Relaxed surfaces of VNb3O8 (P-4m2)

Miller indices refer to the conventional cell with roughly a = 4.0 Å, c = 9.3 Å. A slab's termination, or an adsorbate's site, needn't be the most stable one. Unless it was free, the lattice is the bulk crystal's, which may come from another functional.

A (101) slab (24 Nb, 64 O and 8 V atoms, net moment 1.3 μB), relaxed in r2SCAN with the first 40 atoms held:
96
Lattice="7.927 0 0 0 10.1342 0 0 0 28.2878" pbc="T T F"
Nb 1.982 0.417 11.847
Nb 5.945 0.417 11.847
V 0 5.484 11.847
V 3.964 5.484 11.847
O 1.981 5.647 11.916
O 5.946 5.647 11.916
O 0 0.749 11.986
O 3.964 0.748 11.989
O 1.982 2.291 12.643
O 5.945 2.291 12.643
O 0 7.384 12.654
Nb 1.983 7.4 12.661
O 3.964 7.387 12.655
Nb 5.944 7.4 12.661
Nb 0 2.792 12.857
Nb 3.964 2.793 12.855
O 1.98 9.444 13.529
O 5.947 9.444 13.529
O 0 4.546 13.6
O 3.964 4.546 13.602
O 0 2.031 14.686
O 3.964 2.033 14.687
O 1.982 7.127 14.698
O 5.945 7.127 14.698
V 0 3.934 15.494
V 3.964 3.934 15.494
Nb 1.982 9.001 15.494
Nb 5.945 9.001 15.494
O 1.983 4.096 15.563
O 5.944 4.096 15.563
O 0 9.332 15.637
O 3.964 9.333 15.634
O 1.982 0.741 16.291
O 5.945 0.741 16.291
O 0 5.837 16.303
Nb 1.981 5.85 16.309
O 3.964 5.834 16.302
Nb 5.946 5.85 16.309
Nb 0 1.243 16.503
Nb 3.964 1.242 16.505
O 0 5.213 7.434
O 3.964 5.21 7.431
O 1.978 0.169 7.459
O 5.949 0.169 7.459
O 1.984 7.278 8.039
O 5.943 7.278 8.039
O 0 2.27 8.244
O 3.964 2.268 8.243
V 0 7.078 8.22
V 3.964 7.069 8.225
Nb 1.981 1.829 8.305
Nb 5.946 1.829 8.305
O 1.982 3.819 8.882
O 5.945 3.819 8.882
O 3.964 8.986 8.944
Nb 0 4.335 9.008
Nb 3.964 4.332 9.006
O 0 8.99 8.961
Nb 1.98 8.959 8.956
Nb 5.947 8.959 8.956
O 1.984 0.928 9.932
O 5.943 0.928 9.932
O 0 6.025 9.884
O 3.964 6.021 9.886
O 0 3.598 11.042
O 3.964 3.598 11.042
O 1.984 8.693 11.017
O 5.943 8.693 11.017
O 1.982 7.853 17.188
O 5.945 7.853 17.188
O 0 2.952 17.319
O 3.964 2.954 17.316
O 1.983 5.435 18.285
O 5.944 5.435 18.285
O 0 0.458 18.368
O 3.964 0.472 18.371
Nb 1.98 7.411 19.242
Nb 5.947 7.411 19.242
V 0 2.351 19.271
V 3.964 2.369 19.269
O 0 7.747 19.303
O 3.964 7.759 19.326
O 1.981 2.509 19.454
O 5.946 2.509 19.454
Nb 1.984 4.401 19.865
Nb 5.943 4.401 19.865
O 0 4.208 20.121
O 3.964 4.215 20.136
O 1.979 9.261 20.103
O 5.948 9.261 20.103
Nb 0 9.822 20.057
Nb 3.964 9.828 20.062
O 1.974 6.22 20.69
O 5.953 6.22 20.69
O 0 1.152 21.065
O 3.964 1.161 21.065

A (101) slab (24 Nb, 64 O and 8 V atoms, net moment 2 μB), relaxed in r2SCAN with the first 40 atoms held:
96
Lattice="7.927 0 0 0 10.1342 0 0 0 29.3723" pbc="T T F"
O 1.981 5.647 11.916
O 5.946 5.647 11.916
O 0 0.749 11.986
O 3.964 0.748 11.989
O 1.982 2.291 12.643
O 5.945 2.291 12.643
O 0 7.384 12.654
Nb 1.983 7.4 12.661
O 3.964 7.387 12.655
Nb 5.944 7.4 12.661
Nb 0 2.792 12.857
Nb 3.964 2.793 12.855
O 1.98 9.444 13.529
O 5.947 9.444 13.529
O 0 4.546 13.6
O 3.964 4.546 13.602
O 0 2.031 14.686
O 3.964 2.033 14.687
O 1.982 7.127 14.698
O 5.945 7.127 14.698
V 0 3.934 15.494
V 3.964 3.934 15.494
Nb 1.982 9.001 15.494
Nb 5.945 9.001 15.494
O 1.983 4.096 15.563
O 5.944 4.096 15.563
O 0 9.332 15.637
O 3.964 9.333 15.634
O 1.982 0.741 16.291
O 5.945 0.741 16.291
O 0 5.837 16.303
Nb 1.981 5.85 16.309
O 3.964 5.834 16.302
Nb 5.946 5.85 16.309
Nb 0 1.243 16.503
Nb 3.964 1.242 16.505
O 0 2.996 17.25
O 3.964 2.996 17.248
O 1.983 7.894 17.177
O 5.944 7.894 17.177
O 0 5.308 7.32
O 2.051 0.144 7.529
O 5.876 0.144 7.529
O 3.964 2.32 7.713
O 2.072 7.298 8.062
O 5.855 7.298 8.062
V 0 7.122 8.181
O 0 2.35 8.292
Nb 2.052 1.956 8.383
Nb 5.875 1.956 8.383
V 3.964 6.931 8.482
O 1.979 3.971 8.701
O 5.948 3.971 8.701
Nb 0 4.391 8.867
Nb 1.969 9.039 8.917
Nb 5.958 9.039 8.917
O 0 8.995 9.036
Nb 3.964 3.874 9.126
O 3.964 8.854 9.066
O 0 6.03 9.848
O 1.991 0.932 9.946
O 5.936 0.932 9.946
O 3.964 5.891 9.894
O 0 3.617 11.042
O 3.964 3.559 11.028
O 1.979 8.708 11.055
O 5.948 8.708 11.055
V 0 5.483 11.817
V 3.964 5.458 11.823
Nb 1.979 0.382 11.907
Nb 5.948 0.382 11.907
O 1.976 5.536 18.286
O 5.951 5.536 18.286
O 0 0.511 18.38
O 3.964 0.566 18.363
V 3.964 2.27 19.194
V 0 2.435 19.205
Nb 1.998 7.533 19.221
Nb 5.929 7.533 19.221
O 3.964 7.857 19.241
O 2.036 2.667 19.348
O 5.891 2.667 19.348
O 0 7.836 19.265
Nb 1.989 4.519 19.889
Nb 5.938 4.519 19.889
O 3.964 4.246 20.056
O 0 4.283 20.091
Nb 0 9.931 20.084
O 1.92 9.312 20.15
O 6.007 9.312 20.15
Nb 3.964 9.699 20.617
O 2.011 6.333 20.668
O 5.916 6.333 20.668
O 3.964 1.358 20.926
O 0 1.305 21.023
O 3.964 8.981 22.163

A (100) slab (18 Nb, 48 O and 6 V atoms, net moment 3.9 μB), relaxed in r2SCAN with the first 24 atoms held:
72
Lattice="7.927 0 0 -3.9635 9.327 0 0 0 24.6901" pbc="T T F"
O 1.982 2.627 11.355
O 5.945 2.627 11.355
Nb -1.982 4.663 11.355
Nb 1.982 4.663 11.355
O 0 5.024 11.356
O 3.964 5.024 11.354
O -1.982 6.7 11.355
O 1.982 6.7 11.355
Nb 0 7.245 11.354
Nb 3.964 7.245 11.356
O 0 9.15 11.356
O 3.964 9.15 11.354
V 0 0 13.337
V 3.964 0 13.337
O 1.983 0.177 13.337
O 5.944 0.177 13.337
O 0 2.068 13.337
Nb 1.981 2.082 13.337
O 3.964 2.065 13.337
Nb 5.946 2.082 13.337
O 1.983 4.303 13.337
O 5.944 4.303 13.337
O 0 7.262 13.337
O 3.964 7.259 13.337
O 0 4.941 7.066
O 3.964 4.941 7.071
O -1.984 6.689 7.136
O 1.984 6.689 7.136
O 0 8.905 7.192
O 3.964 8.905 7.19
Nb 1.981 4.569 7.49
Nb 5.946 4.569 7.49
Nb 0 7.147 7.45
Nb 3.964 7.148 7.451
O 1.987 2.636 7.574
O 5.94 2.636 7.574
O 1.981 0.075 9.302
O 5.946 0.075 9.302
O 0 7.198 9.317
O 3.964 7.204 9.317
V 0 9.297 9.308
V 3.964 9.307 9.309
O 0 2.021 9.422
Nb 1.982 1.989 9.362
O 3.964 2.015 9.425
Nb 5.945 1.989 9.362
O 1.977 4.485 9.377
O 5.95 4.485 9.377
O 0 5.061 15.241
O 3.964 5.059 15.247
O 1.979 2.522 15.301
O 5.948 2.522 15.301
Nb -1.984 4.776 15.335
Nb 1.984 4.776 15.335
O -1.985 6.771 15.309
O 1.985 6.771 15.309
O 0 9.148 15.355
O 3.964 9.158 15.361
Nb 0 7.235 15.481
Nb 3.964 7.25 15.483
O 1.978 4.247 17.143
O 5.949 4.247 17.143
Nb 1.981 2.266 17.159
Nb 5.946 2.266 17.159
V 0 0.133 17.321
V 3.964 0.138 17.309
O 0 7.438 17.273
O 3.964 7.435 17.278
O 0 2.152 17.577
O 3.964 2.155 17.557
O 1.985 0.382 17.667
O 5.942 0.382 17.667

A (102) slab (24 Nb, 64 O and 8 V atoms, net moment 1.2 μB), relaxed in r2SCAN with the first 36 atoms held:
96
Lattice="7.927 0 0 3.9635 12.2405 0 0 0 26.7466" pbc="T T F"
O 5.944 7.819 11.687
O 9.91 7.819 11.687
O 5.945 10.929 11.729
O 9.909 10.929 11.729
V 3.964 1.973 11.92
V 7.927 1.973 11.92
O 1.981 2.108 12.035
O 5.946 2.108 12.035
O 1.982 5.259 12.111
O 5.945 5.259 12.111
Nb 3.964 11.344 12.083
Nb 7.927 11.345 12.081
O 3.964 0.555 13.316
O 7.927 0.556 13.315
O 3.964 3.549 13.259
O 7.927 3.547 13.258
Nb 1.983 3.56 13.268
Nb 5.944 3.56 13.268
Nb 5.945 6.81 13.43
Nb 9.909 6.81 13.43
O 3.964 10.072 13.601
O 7.927 10.074 13.603
O 3.964 7.084 13.665
O 7.927 7.086 13.663
O 1.98 5.252 14.707
O 5.947 5.252 14.707
O 5.945 8.362 14.749
O 9.909 8.362 14.749
V 3.964 11.647 14.94
V 7.927 11.647 14.94
O 1.982 2.692 15.131
O 5.945 2.692 15.131
Nb 3.964 8.778 15.101
Nb 7.927 8.777 15.103
O 5.946 11.782 15.055
O 9.908 11.782 15.055
O 3.964 3.056 7.614
O 7.927 3.084 7.605
O 3.964 12.235 7.646
O 7.927 12.209 7.584
Nb 5.957 11.814 7.773
Nb 9.897 11.814 7.773
O 5.946 10.202 8.599
O 9.908 10.202 8.599
O 1.976 1.383 8.677
O 5.951 1.383 8.677
O 1.982 4.785 8.844
O 5.945 4.785 8.844
Nb 3.964 1.773 8.871
Nb 7.927 1.796 8.855
V 3.964 4.584 8.938
V 7.927 4.594 8.942
O 5.944 7.75 9.205
O 9.91 7.75 9.205
O 3.964 3.099 10.233
O 7.927 3.104 10.236
Nb 5.945 6.135 10.231
Nb 9.909 6.135 10.231
O 3.964 6.109 10.282
O 7.927 6.116 10.287
Nb 5.945 9.273 10.365
Nb 9.909 9.273 10.365
O 3.964 0.411 10.603
O 7.927 0.416 10.615
O 3.964 9.641 10.631
O 7.927 9.64 10.63
O 3.964 0.969 16.282
O 7.927 0.971 16.276
Nb 1.981 0.97 16.399
Nb 5.946 0.97 16.399
O 3.964 10.155 16.383
O 7.927 10.152 16.39
Nb 1.982 4.134 16.499
Nb 5.945 4.134 16.499
O 3.964 4.483 16.73
O 7.927 4.483 16.731
O 3.964 7.477 16.657
O 7.927 7.478 16.662
O 1.981 2.678 17.589
O 5.946 2.678 17.589
O 1.982 5.695 17.89
O 5.945 5.695 17.89
Nb 3.964 6.23 18.032
Nb 7.927 6.225 18.031
O 5.94 12.205 18.044
O 9.914 12.205 18.044
V 3.964 8.996 18.092
V 7.927 8.996 18.087
O 5.95 9.008 18.207
O 9.904 9.008 18.207
Nb 5.946 10.701 19.126
Nb 9.908 10.701 19.126
O 3.964 7.316 19.437
O 7.927 7.32 19.431
O 3.964 10.538 19.465
O 7.927 10.538 19.475

A (201) slab (36 Nb, 96 O and 12 V atoms, net moment 2.4 μB), relaxed in r2SCAN with the first 56 atoms held:
144
Lattice="7.927 0 0 -3.9635 19.0704 0 0 0 26.8048" pbc="T T F"
O 0 5.456 11.268
O 3.964 5.453 11.267
Nb 0 14.975 11.265
Nb 3.964 14.975 11.263
V 0 7.476 11.697
V 3.964 7.476 11.697
O 1.981 7.649 11.733
O 5.946 7.649 11.733
O 0 16.838 11.659
O 3.964 16.838 11.661
O 0 9.496 12.126
Nb 1.983 9.512 12.129
O 3.964 9.499 12.126
Nb 5.944 9.512 12.129
O 1.982 0.51 12.243
O 5.945 0.51 12.243
O -1.98 11.685 12.591
O 1.98 11.685 12.591
Nb 1.982 2.502 12.666
Nb 5.945 2.502 12.666
O 0 2.855 12.74
O 3.964 2.855 12.742
O 1.982 4.494 13.089
O 5.945 4.494 13.089
Nb 0 5.027 13.203
Nb 3.964 5.028 13.202
O 0 14.576 13.205
O 3.964 14.579 13.206
O 0 6.891 13.598
O 3.964 6.891 13.599
V 0 16.599 13.635
V 3.964 16.599 13.635
O -1.983 16.772 13.672
O 1.983 16.772 13.672
Nb -1.981 18.635 14.068
O 0 18.622 14.065
Nb 1.981 18.635 14.068
O 3.964 18.619 14.064
O -1.982 9.634 14.181
O 1.982 9.634 14.181
O 1.98 1.738 14.53
O 5.947 1.738 14.53
Nb -1.982 11.626 14.604
Nb 1.982 11.626 14.604
O 0 11.978 14.681
O 3.964 11.979 14.678
O -1.982 13.618 15.028
O 1.982 13.618 15.028
O 0 4.629 15.144
O 3.964 4.632 15.144
Nb 0 14.151 15.14
Nb 3.964 14.151 15.142
O 0 16.014 15.538
O 3.964 16.015 15.536
V 0 6.652 15.574
V 3.964 6.652 15.574
O 0 6.431 7.431
O 3.963 6.425 7.426
O 1.978 8.732 7.543
O 5.948 8.732 7.542
V 0 8.419 7.842
V 3.963 8.413 7.832
O 0 10.442 8.015
O 3.963 10.44 8
O 1.976 1.412 8.425
O 5.946 1.409 8.423
Nb -1.983 10.475 8.424
Nb 1.983 10.475 8.424
O 0.011 3.648 8.773
O 3.951 3.646 8.772
O -1.984 12.405 8.849
O 1.984 12.405 8.849
Nb 1.983 3.205 8.931
Nb 5.945 3.205 8.918
O 1.982 5.283 9.103
O 5.945 5.275 9.096
Nb 0.002 5.815 9.126
Nb 3.963 5.818 9.123
O 0.001 15.461 9.496
O 3.96 15.471 9.498
O -1.98 17.61 9.578
O 1.977 17.617 9.582
O -0.001 7.652 9.672
O 3.964 7.652 9.669
V -0.002 17.427 9.797
V 3.962 17.439 9.794
O 3.963 0.397 10.135
O -0.002 0.408 10.152
Nb 1.978 0.367 10.151
Nb 5.946 0.376 10.153
O -1.987 10.341 10.297
O 1.987 10.341 10.297
O 1.983 2.629 10.698
O 5.943 2.618 10.703
Nb -1.979 12.545 10.729
Nb 1.979 12.545 10.729
O 0 12.775 10.886
O 3.963 12.791 10.886
O -1.981 14.452 11.265
O 1.981 14.451 11.266
O 1.982 6.739 15.617
O 5.945 6.737 15.622
Nb 1.982 8.609 15.999
Nb 5.945 8.609 16
O 0 8.665 15.954
O 3.964 8.665 15.956
O 1.979 18.628 16.061
O -1.979 18.655 16.067
O -1.985 11.038 16.52
O 1.985 11.04 16.52
Nb 1.976 1.676 16.623
Nb 5.944 1.681 16.641
O 0.02 1.999 16.629
O 3.939 2.008 16.65
Nb -0.008 4.222 16.987
Nb 3.959 4.222 16.988
O 1.977 3.637 17.115
O 5.941 3.647 17.126
O 3.965 13.636 17.124
O -0.001 13.667 17.127
O 0.008 5.889 17.59
O 3.956 5.89 17.592
V 0.001 15.725 17.575
V 3.964 15.683 17.57
O -1.984 15.967 17.753
O 1.985 15.959 17.753
Nb -1.979 17.896 17.818
Nb 1.981 17.89 17.804
O 1.979 8.847 17.909
O 5.949 8.846 17.909
O 3.961 17.698 18.031
O 0.004 17.713 18.08
O 1.969 0.762 18.28
O 5.957 0.756 18.283
Nb -1.982 10.704 18.362
Nb 1.983 10.705 18.361
O 0.001 10.983 18.85
O 3.963 10.979 18.852
Nb 0 13.215 18.933
Nb 3.964 13.211 18.936
O -1.978 12.691 19.159
O 1.979 12.692 19.159
O -0.001 14.87 19.579
O 3.965 14.872 19.574
